Relaxed crystal structures

Lu3O4F (C2/c), relaxed in r2SCAN:
{"group": "C2/c", "cell": {"a": 11.825, "b": 5.426, "c": 7.31, "beta": 109.54}, "sites": [["Lu", "4a", 0, 0, 0], ["Lu", "8f", 0.1929, 0.5036, 0.3467], ["O", "8f", 0.1574, 0.2536, 0.1019], ["O", "8f", 0.1472, 0.753, 0.0395], ["F", "4e", 0, 0.775, 0.25]]}

Lu3O4F (C2), relaxed in r2SCAN:
{"group": "C2", "cell": {"a": 11.506, "b": 5.644, "c": 7.646, "beta": 111.69}, "sites": [["Lu", "4c", -0.0154, -0.0035, 0.7351], ["Lu", "4c", 0.1219, 0.5142, -0.0278], ["Lu", "4c", 0.1338, 0.5, 0.4814], ["F", "4c", 0.1863, 0.1567, 0.9143], ["O", "4c", 0.1903, 0.8332, 0.3982], ["O", "4c", 0.0799, 0.6696, 0.6998], ["O", "4c", 0.0681, 0.3475, 0.1902], ["O", "2a", 0, 0.8004, 0], ["O", "2b", 0, 0.2066, 0.5]]}

Sm3O4F (R-3m), relaxed in r2SCAN:
{"group": "R-3m", "cell": {"a": 3.82, "c": 54.934}, "sites": [["Sm", "6c", 0, 0, 0.3065], ["Sm", "6c", 0, 0, 0.4131], ["Sm", "6c", 0, 0, 0.1996], ["O", "6c", 0, 0, 0.3491], ["O", "6c", 0, 0, 0.0533], ["O", "6c", 0, 0, 0.2424], ["O", "6c", 0, 0, 0.4559], ["F", "6c", 0, 0, 0.1539]]}

Dy3O4F (R-3m), relaxed in r2SCAN:
{"group": "R-3m", "cell": {"a": 3.702, "c": 53.628}, "sites": [["Dy", "6c", 0, 0, 0.3066], ["Dy", "6c", 0, 0, 0.4133], ["Dy", "6c", 0, 0, 0.1996], ["O", "6c", 0, 0, 0.3491], ["O", "6c", 0, 0, 0.0534], ["O", "6c", 0, 0, 0.2424], ["O", "6c", 0, 0, 0.456], ["F", "6c", 0, 0, 0.1539]]}

Tm3O4F (R-3m), relaxed in r2SCAN:
{"group": "R-3m", "cell": {"a": 3.627, "c": 52.866}, "sites": [["Tm", "6c", 0, 0, 0.3066], ["Tm", "6c", 0, 0, 0.4134], ["Tm", "6c", 0, 0, 0.1997], ["O", "6c", 0, 0, 0.3492], ["O", "6c", 0, 0, 0.0534], ["O", "6c", 0, 0, 0.2424], ["O", "6c", 0, 0, 0.456], ["F", "6c", 0, 0, 0.1538]]}

Tm3O4F (C2/c), relaxed in r2SCAN:
{"group": "C2/c", "cell": {"a": 16.619, "b": 10.418, "c": 10.444, "beta": 108.69}, "sites": [["Tm", "4e", 0, 0.978, 0.25], ["Tm", "4e", 0, 0.4683, 0.25], ["Tm", "8f", 0.0188, 0.2516, 0.0134], ["Tm", "8f", 0.8327, 0.9915, 0.8921], ["Tm", "8f", 0.8329, 0.4888, 0.9387], ["Tm", "8f", 0.823, 0.2561, 0.1632], ["Tm", "8f", 0.8429, 0.7542, 0.1705], ["O", "8f", 0.9067, 0.3975, 0.3352], ["O", "8f", 0.9086, 0.107, 0.5731], ["O", "8f", 0.9151, 0.655, 0.5679], ["O", "8f", 0.9185, 0.8539, 0.3511], ["O", "8f", 0.9215, 0.8734, 0.8083], ["O", "8f", 0.9269, 0.6212, 0.113], ["O", "8f", 0.7667, 0.1183, -0.0066], ["O", "8f", 0.7656, 0.3704, 0.7597], ["F", "8f", 0.7472, 0.3799, 0.2693], ["F", "8f", 0.7449, 0.134, 0.4969]]}

Tm3O4F (C2/m), relaxed in r2SCAN:
{"group": "C2/m", "cell": {"a": 19.617, "b": 3.507, "c": 17.801, "beta": 94.24}, "sites": [["Tm", "4i", 0.7359, 0, 0.0829], ["Tm", "4i", 0.3949, 0, 0.0809], ["Tm", "4i", 0.0527, 0, 0.0896], ["Tm", "4i", 0.972, 0, 0.2382], ["Tm", "4i", 0.3107, 0, 0.2444], ["Tm", "4i", 0.6518, 0, 0.2284], ["Tm", "4i", 0.4353, 0, 0.4], ["Tm", "4i", 0.0993, 0, 0.4038], ["Tm", "4i", 0.7635, 0, 0.4011], ["O", "4i", 0.2905, 0, 0.0382], ["O", "4i", 0.621, 0, 0.0951], ["O", "4i", 0.9412, 0, 0.0322], ["O", "4i", 0.8549, 0, 0.161], ["O", "4i", 0.4918, 0, 0.1511], ["O", "4i", 0.2167, 0, 0.1665], ["O", "4i", 0.4197, 0, 0.2785], ["O", "4i", 0.0855, 0, 0.2356], ["O", "4i", 0.7573, 0, 0.2805], ["O", "4i", 0.9935, 0, 0.3632], ["O", "4i", 0.3219, 0, 0.3774], ["O", "4i", 0.6492, 0, 0.3614], ["F", "4i", 0.5481, 0, 0.4594], ["F", "4i", 0.8934, 0, 0.4644], ["F", "4i", 0.2118, 0, 0.4632]]}

Lu3O4F (C2/m), relaxed in r2SCAN:
{"group": "C2/m", "cell": {"a": 19.603, "b": 3.486, "c": 17.93, "beta": 93.96}, "sites": [["Lu", "4i", 0.7358, 0, 0.0823], ["Lu", "4i", 0.3947, 0, 0.0812], ["Lu", "4i", 0.0526, 0, 0.0893], ["Lu", "4i", 0.9723, 0, 0.2369], ["Lu", "4i", 0.3105, 0, 0.2434], ["Lu", "4i", 0.6517, 0, 0.2271], ["Lu", "4i", 0.4353, 0, 0.3975], ["Lu", "4i", 0.0989, 0, 0.4048], ["Lu", "4i", 0.7623, 0, 0.3997], ["O", "4i", 0.2911, 0, 0.0376], ["O", "4i", 0.6213, 0, 0.0959], ["O", "4i", 0.9406, 0, 0.0315], ["O", "4i", 0.8547, 0, 0.1608], ["O", "4i", 0.4912, 0, 0.1505], ["O", "4i", 0.2178, 0, 0.1655], ["O", "4i", 0.4191, 0, 0.2774], ["O", "4i", 0.0853, 0, 0.2318], ["O", "4i", 0.7569, 0, 0.2801], ["O", "4i", 0.9944, 0, 0.3606], ["O", "4i", 0.3216, 0, 0.3776], ["O", "4i", 0.6483, 0, 0.3605], ["F", "4i", 0.5467, 0, 0.4585], ["F", "4i", 0.8961, 0, 0.4641], ["F", "4i", 0.2107, 0, 0.4642]]}

Tm3O4F (C2/m), relaxed in r2SCAN:
{"group": "C2/m", "cell": {"a": 13.277, "b": 3.454, "c": 8.919, "beta": 97.62}, "sites": [["Tm", "4i", 0.6363, 0, 0.4812], ["Tm", "4i", 0.6957, 0, 0.1443], ["Tm", "4i", 0.9604, 0, 0.2216], ["O", "4i", 0.1359, 0, 0.3025], ["O", "4i", 0.8343, 0, 0.0277], ["O", "4i", 0.8064, 0, 0.3658], ["O", "4i", 0.4727, 0, 0.3631], ["F", "4i", 0.5322, 0, 0.1183]]}

Tm3O4F (C2/m), relaxed in r2SCAN:
{"group": "C2/m", "cell": {"a": 12.339, "b": 3.588, "c": 10.151, "beta": 89.17}, "sites": [["Tm", "4i", 0.6344, 0, 0.4746], ["Tm", "4i", 0.6373, 0, 0.0417], ["Tm", "4i", 0.9364, 0, 0.2384], ["F", "4i", 0.1262, 0, 0.2073], ["O", "4i", 0.8156, 0, 0.0751], ["O", "4i", 0.8159, 0, 0.4232], ["O", "4i", 0.4861, 0, 0.3716], ["O", "4i", 0.4726, 0, 0.1226]]}

Li3TaO4 (C2/m), relaxed in PBEsol:
{"group": "C2/m", "cell": {"a": 10.306, "b": 11.923, "c": 5.14, "beta": 109.44}, "sites": [["Ta", "4g", 0, 0.141, 0], ["Ta", "4i", 0.2703, 0, 0.0161], ["Li", "4g", 0, 0.3772, 0], ["Li", "4e", 0.25, 0.25, 0], ["Li", "2c", 0, 0, 0.5], ["Li", "2d", 0, 0.5, 0.5], ["Li", "4h", 0, 0.2715, 0.5], ["Li", "8j", 0.2606, 0.1344, 0.5171], ["O", "4i", 0.1167, 0, 0.2192], ["O", "4i", 0.6354, 0, 0.2386], ["O", "8j", 0.1167, 0.2433, 0.2463], ["O", "8j", 0.3682, 0.1183, 0.2431], ["O", "8j", 0.3754, 0.3822, 0.2189]]}

Tm3O4F (R-3m), relaxed in PBEsol:
{"group": "R-3m", "cell": {"a": 3.615, "c": 52.556}, "sites": [["Tm", "6c", 0, 0, 0.3066], ["Tm", "6c", 0, 0, 0.4132], ["Tm", "6c", 0, 0, 0.1999], ["O", "6c", 0, 0, 0.3491], ["O", "6c", 0, 0, 0.0533], ["O", "6c", 0, 0, 0.2426], ["O", "6c", 0, 0, 0.4557], ["F", "6c", 0, 0, 0.1537]]}

Tm3O4F (R-3m), relaxed in r2SCAN:
{"group": "R-3m", "cell": {"a": 3.627, "c": 105.736}, "sites": [["Tm", "6c", 0, 0, 0.3467], ["Tm", "6c", 0, 0, 0.2933], ["Tm", "6c", 0, 0, 0.4001], ["Tm", "6c", 0, 0, 0.2399], ["Tm", "6c", 0, 0, 0.4536], ["Tm", "6c", 0, 0, 0.1532], ["O", "6c", 0, 0, 0.3254], ["O", "6c", 0, 0, 0.0267], ["O", "6c", 0, 0, 0.3788], ["O", "6c", 0, 0, 0.272], ["O", "6c", 0, 0, 0.0801], ["O", "6c", 0, 0, 0.4322], ["O", "6c", 0, 0, 0.2186], ["O", "6c", 0, 0, 0.1746], ["F", "6c", 0, 0, 0.1303], ["F", "6c", 0, 0, 0.4765]]}
